Relaxed surfaces of Y2Mg7 (R3m)

Miller indices refer to the conventional cell with roughly a = 9.9 Å, c = 16.1 Å. A slab's termination, or an adsorbate's site, needn't be the most stable one. Unless it was free, the lattice is the bulk crystal's, which may come from another functional.

A (10-11) slab (28 Mg and 8 Y atoms), relaxed in r2SCAN with the first 12 atoms held:
36
Lattice="7.8596 0 0 -1.5807 7.699 0 0 0 28.4765" pbc="T T F"
Mg 0.309 3.912 12.823
Mg 2.509 6.61 12.823
Mg 6.139 1.404 12.856
Mg -0.616 6.912 13.078
Mg 2.836 1.862 13.236
Mg 5.026 4.546 13.236
Y 2.43 4.428 15.24
Mg 0.28 1.815 15.275
Mg 4.558 7.059 15.275
Mg 5.021 2.315 15.698
Mg -0.826 4.958 15.663
Mg 1.256 7.511 15.663
Y 4.124 3.047 7.549
Mg 1.776 0.621 7.922
Mg 6.027 5.834 7.922
Mg 0.7 3.66 8.094
Mg 2.835 6.277 8.094
Mg 6.648 0.988 8.218
Y 4.022 0.949 10.246
Y 6.158 3.568 10.246
Mg 0.295 6.169 10.215
Y 2.768 4.152 10.601
Mg 0.749 1.44 10.821
Mg 5.019 6.676 10.821
Mg -1.277 7.451 17.706
Y 2.454 2.203 17.928
Y 4.614 4.852 17.928
Mg 5.035 0.227 18.227
Mg 7.069 2.721 18.227
Y 1.186 5.443 18.31
Mg 4.675 2.597 20.389
Mg 2.451 0.129 20.457
Mg 7.2 0.538 20.519
Mg 6.646 5.272 20.457
Mg 1.246 3.189 20.689
Mg 3.406 5.837 20.689

A (0001) slab (28 Mg and 8 Y atoms), relaxed in r2SCAN with the first 18 atoms held:
36
Lattice="9.9347 0 0 -4.9674 8.6037 0 0 0 23.6263" pbc="T T F"
Mg 1.583 0.914 10.603
Y 4.967 0.89 10.574
Mg 8.351 0.914 10.603
Mg 0 3.726 10.598
Y 3.254 3.857 10.574
Y 6.68 3.857 10.574
Mg -1.741 6.741 10.598
Mg 1.741 6.741 10.598
Mg 4.967 6.775 10.603
Mg 0 5.736 13.023
Mg 0 0 13.213
Mg -1.588 2.917 13.295
Mg 1.588 2.917 13.295
Mg -3.235 5.77 13.295
Mg 3.235 5.77 13.295
Mg -1.647 8.521 13.295
Mg 1.647 8.521 13.295
Y 4.967 2.868 13.448
Mg 0 0 7.826
Mg -1.586 2.774 7.986
Mg 1.586 2.774 7.986
Mg 4.967 2.868 7.952
Y 0 5.736 8.025
Mg -3.358 5.843 7.986
Mg 3.358 5.843 7.986
Mg -1.772 8.59 7.986
Mg 1.772 8.59 7.986
Mg 4.967 0.792 15.861
Mg 0 3.869 15.898
Mg 3.17 3.906 15.861
Mg 6.765 3.906 15.861
Mg -1.617 6.669 15.898
Mg 1.617 6.669 15.898
Y 1.708 0.986 16.043
Y 8.227 0.986 16.043
Y 4.967 6.632 16.043

A (10-10) slab (56 Mg and 16 Y atoms), relaxed in r2SCAN with the first 36 atoms held:
72
Lattice="9.9347 0 0 0 16.1203 0 0 0 25.0263" pbc="T T F"
Mg 1.647 13.418 10.518
Mg 8.288 13.418 10.518
Y 4.967 2.823 10.601
Mg 4.967 7.773 10.601
Mg 1.732 8.044 10.635
Mg 8.203 8.044 10.635
Mg 4.967 13.336 10.601
Mg 1.588 2.671 10.65
Mg 8.347 2.671 10.65
Y 0 10.697 11.491
Mg 3.384 10.726 11.515
Mg 6.551 10.726 11.515
Mg 0 16.094 11.459
Mg 3.227 5.347 11.606
Mg 6.708 5.347 11.606
Mg 0 5.352 11.64
Y 3.254 16.07 11.59
Y 6.68 16.07 11.59
Mg 3.32 8.044 13.386
Mg 6.615 8.044 13.386
Mg 0 2.399 13.469
Mg 3.235 2.671 13.503
Mg 6.699 2.671 13.503
Mg 0 7.963 13.469
Mg 3.379 13.418 13.518
Mg 6.556 13.418 13.518
Y 0 13.57 13.469
Mg 4.967 10.721 14.327
Y 4.967 5.323 14.359
Mg 1.583 5.352 14.383
Mg 8.351 5.352 14.383
Y 1.713 10.697 14.458
Y 8.222 10.697 14.458
Mg 1.741 16.094 14.474
Mg 4.967 16.099 14.508
Mg 8.194 16.094 14.474
Y 0 8.196 7.778
Mg 0 2.472 7.87
Mg 0 13.1 7.92
Mg 3.26 13.215 7.931
Mg 6.674 13.215 7.931
Mg 3.184 2.442 7.991
Mg 6.751 2.442 7.991
Mg 3.348 8.113 7.958
Mg 6.587 8.113 7.958
Y 1.719 5.328 8.63
Y 8.216 5.328 8.63
Mg 1.565 15.927 8.596
Y 4.967 15.907 8.638
Mg 8.37 15.927 8.596
Mg 4.967 5.369 8.666
Mg 1.784 10.697 8.749
Mg 8.151 10.697 8.749
Mg 4.967 10.661 8.79
Mg 1.662 2.697 16.177
Mg 8.273 2.697 16.177
Mg 4.967 2.622 16.345
Mg 1.606 8.012 16.349
Mg 8.329 8.012 16.349
Y 4.967 8.129 16.284
Mg 4.967 13.34 16.295
Mg 1.785 13.517 16.312
Mg 8.15 13.517 16.312
Mg 0 5.312 17.019
Mg 3.344 0.069 17.101
Mg 6.591 0.069 17.101
Mg 0 11.008 17.141
Y 0 0.071 17.219
Mg 3.333 10.819 17.214
Mg 6.602 10.819 17.214
Y 3.262 5.278 17.395
Y 6.673 5.278 17.395

A (01-11) slab (70 Mg and 20 Y atoms), relaxed in r2SCAN with the first 18 atoms held:
90
Lattice="9.9347 0 0 -4.9674 18.2726 0 0 0 26.0515" pbc="T T F"
Mg 4.967 10.247 12.71
Mg 0 4.324 12.8
Mg -1.732 10.503 12.808
Mg 1.732 10.503 12.808
Mg -3.379 16.601 12.795
Mg 3.379 16.601 12.795
Mg 3.32 4.357 12.911
Mg 6.615 4.357 12.911
Y 0 16.712 12.91
Mg 3.227 1.139 13.212
Mg 6.708 1.139 13.212
Mg 0 1.16 13.184
Y -1.713 7.202 13.215
Y 1.713 7.202 13.215
Mg 4.967 7.161 13.341
Y 0 13.246 13.302
Mg -3.384 13.283 13.294
Mg 3.384 13.283 13.294
Mg 4.965 0.964 7.775
Mg -0.001 6.886 7.908
Mg -1.651 13 7.858
Mg 1.655 12.998 7.855
Y 4.97 13.298 7.905
Mg 1.627 0.952 7.994
Mg 8.304 0.952 7.996
Y 3.222 3.815 8.028
Y 6.708 3.814 8.024
Mg 3.169 7.2 8.016
Mg 6.762 7.199 8.014
Y 4.965 9.919 8.135
Mg -3.353 16.075 8.143
Mg 3.355 16.074 8.145
Mg 0.001 16.07 8.214
Mg -1.599 9.877 8.254
Mg 1.595 9.877 8.255
Mg -0.001 3.608 8.406
Mg 1.639 5.641 10.322
Mg 8.294 5.637 10.32
Y 4.966 5.825 10.344
Mg 0 11.755 10.288
Mg 4.967 17.73 10.287
Mg -1.702 17.954 10.306
Mg 1.7 17.952 10.306
Mg 3.367 11.793 10.376
Mg 6.566 11.796 10.377
Y -1.741 14.657 10.602
Y 1.741 14.654 10.601
Y 4.967 2.477 10.736
Mg 0.001 8.602 10.697
Mg 3.287 8.624 10.702
Mg 6.646 8.623 10.701
Mg 1.622 2.456 10.796
Mg 8.312 2.456 10.795
Mg 4.967 14.603 10.847
Mg 4.965 2.842 15.224
Mg 1.727 3.044 15.272
Mg 8.205 3.045 15.272
Mg -1.636 15.213 15.294
Mg 1.635 15.214 15.295
Mg 4.967 15.242 15.274
Y -0.001 9.244 15.353
Mg 3.376 9.217 15.375
Mg 6.56 9.218 15.374
Mg 4.968 11.94 15.739
Mg -1.762 11.966 15.746
Mg 1.761 11.966 15.746
Y -0.002 5.75 15.825
Mg 3.392 5.892 15.79
Mg 6.54 5.893 15.788
Y -3.265 18.043 15.825
Y 3.266 18.041 15.826
Mg 0.001 18.057 15.839
Mg -3.311 13.943 17.576
Mg 3.312 13.942 17.578
Mg -1.761 7.824 17.699
Mg 1.759 7.823 17.701
Mg 3.332 1.779 17.816
Mg 6.6 1.78 17.813
Mg -0.003 13.66 17.765
Y -0.002 1.962 17.853
Mg 4.968 7.886 17.922
Mg 4.966 4.459 18.059
Mg -1.55 16.547 18.133
Mg 1.548 16.545 18.133
Mg 1.804 4.618 18.22
Mg 8.128 4.619 18.219
Mg -0.001 10.601 18.178
Y 3.234 10.742 18.393
Y 6.7 10.744 18.393
Y 4.969 16.667 18.399
